Relaxed surfaces of OBa4Zn2 (P4/mmm)

Miller indices refer to the conventional cell with roughly a = 4.1 Å, c = 42.6 Å. A slab's termination, or an adsorbate's site, needn't be the most stable one. Unless it was free, the lattice is the bulk crystal's, which may come from another functional.

A (001) slab (12 Ba, 3 O and 6 Zn atoms), relaxed in RPBE with the first 15 atoms held:
21
Lattice="4.054 0 0 0 4.054 0 0 0 55.4967" pbc="T T F"
Ba 0 0 13.308
O 2.027 2.027 13.375
Ba 2.027 2.027 16.218
Zn 0 0 18.069
Ba 2.027 2.027 20.224
Zn 0 0 22.36
Ba 2.027 2.027 24.267
Ba 0 0 27.865
Zn 2.027 2.027 29.773
Ba 0 0 31.907
Zn 2.027 2.027 34.042
Ba 0 0 35.949
Ba 2.027 2.027 39.548
Zn 0 0 41.454
Ba 2.027 2.027 43.59
Ba 0 0 7.833
O 2.027 2.027 7.988
O 0 0 10.531
Ba 2.027 2.027 10.557
Zn 0 0 45.794
Ba 2.027 2.027 47.706

A (001) slab with N added as an adsorbate (24 Ba, 1 N, 6 O and 12 Zn atoms), relaxed in RPBE with the first 38 atoms held:
43
Lattice="4.054 4.054 0 -4.054 4.054 0 0 0 55.4967" pbc="T T F"
Ba 0 0 6.583
Ba 0 4.054 6.583
O -2.027 2.027 6.738
O 2.027 2.027 6.738
O 0 0 9.281
Ba -2.027 2.027 9.307
Ba 2.027 2.027 9.307
O 0 4.054 9.281
Ba 0 0 12.058
O -2.027 2.027 12.125
O 2.027 2.027 12.125
Ba 0 4.054 12.058
Ba -2.027 2.027 14.968
Ba 2.027 2.027 14.968
Zn 0 0 16.819
Zn 0 4.054 16.819
Ba -2.027 2.027 18.974
Ba 2.027 2.027 18.974
Zn 0 0 21.11
Zn 0 4.054 21.11
Ba -2.027 2.027 23.017
Ba 2.027 2.027 23.017
Ba 0 0 26.615
Ba 0 4.054 26.615
Zn -2.027 2.027 28.523
Zn 2.027 2.027 28.523
Ba 0 0 30.657
Ba 0 4.054 30.657
Zn -2.027 2.027 32.792
Zn 2.027 2.027 32.792
Ba 0 0 34.699
Ba 0 4.054 34.699
Ba -2.027 2.027 38.298
Ba 2.027 2.027 38.298
Zn 0 0 40.204
Zn 0 4.054 40.204
Ba -2.027 2.027 42.34
Ba 2.027 2.027 42.34
Zn 0 4.054 44.544
Zn 0 0 44.64
N 0 0 46.565
Ba -2.027 2.027 46.749
Ba 2.027 2.027 46.749

A (001) slab with N added as an adsorbate (24 Ba, 1 N, 6 O and 12 Zn atoms), relaxed in RPBE with the first 38 atoms held:
43
Lattice="4.054 4.054 0 -4.054 4.054 0 0 0 55.4967" pbc="T T F"
Ba 0 0 6.583
Ba 0 4.054 6.583
O -2.027 2.027 6.738
O 2.027 2.027 6.738
O 0 0 9.281
Ba -2.027 2.027 9.307
Ba 2.027 2.027 9.307
O 0 4.054 9.281
Ba 0 0 12.058
O -2.027 2.027 12.125
O 2.027 2.027 12.125
Ba 0 4.054 12.058
Ba -2.027 2.027 14.968
Ba 2.027 2.027 14.968
Zn 0 0 16.819
Zn 0 4.054 16.819
Ba -2.027 2.027 18.974
Ba 2.027 2.027 18.974
Zn 0 0 21.11
Zn 0 4.054 21.11
Ba -2.027 2.027 23.017
Ba 2.027 2.027 23.017
Ba 0 0 26.615
Ba 0 4.054 26.615
Zn -2.027 2.027 28.523
Zn 2.027 2.027 28.523
Ba 0 0 30.657
Ba 0 4.054 30.657
Zn -2.027 2.027 32.792
Zn 2.027 2.027 32.792
Ba 0 0 34.699
Ba 0 4.054 34.699
Ba -2.027 2.027 38.298
Ba 2.027 2.027 38.298
Zn 0 0 40.204
Zn 0 4.054 40.204
Ba -2.027 2.027 42.34
Ba 2.027 2.027 42.34
Zn 0.042 4.012 44.534
Zn -0.024 0.024 44.643
N -3.901 3.901 46.554
Ba -2.018 6.072 46.725
Ba -2.071 2.071 46.79

A (001) slab with N added as an adsorbate (24 Ba, 1 N, 6 O and 12 Zn atoms), relaxed in RPBE with the first 38 atoms held:
43
Lattice="4.054 4.054 0 -4.054 4.054 0 0 0 55.4967" pbc="T T F"
Ba 0 0 6.583
Ba 0 4.054 6.583
O -2.027 2.027 6.738
O 2.027 2.027 6.738
O 0 0 9.281
Ba -2.027 2.027 9.307
Ba 2.027 2.027 9.307
O 0 4.054 9.281
Ba 0 0 12.058
O -2.027 2.027 12.125
O 2.027 2.027 12.125
Ba 0 4.054 12.058
Ba -2.027 2.027 14.968
Ba 2.027 2.027 14.968
Zn 0 0 16.819
Zn 0 4.054 16.819
Ba -2.027 2.027 18.974
Ba 2.027 2.027 18.974
Zn 0 0 21.11
Zn 0 4.054 21.11
Ba -2.027 2.027 23.017
Ba 2.027 2.027 23.017
Ba 0 0 26.615
Ba 0 4.054 26.615
Zn -2.027 2.027 28.523
Zn 2.027 2.027 28.523
Ba 0 0 30.657
Ba 0 4.054 30.657
Zn -2.027 2.027 32.792
Zn 2.027 2.027 32.792
Ba 0 0 34.699
Ba 0 4.054 34.699
Ba -2.027 2.027 38.298
Ba 2.027 2.027 38.298
Zn 0 0 40.204
Zn 0 4.054 40.204
Ba -2.027 2.027 42.34
Ba 2.027 2.027 42.34
Zn -3.981 4.054 44.529
Zn -0.03 4.054 44.643
N 0.271 4.054 46.544
Ba 1.983 2.068 46.763
Ba 1.983 6.04 46.763
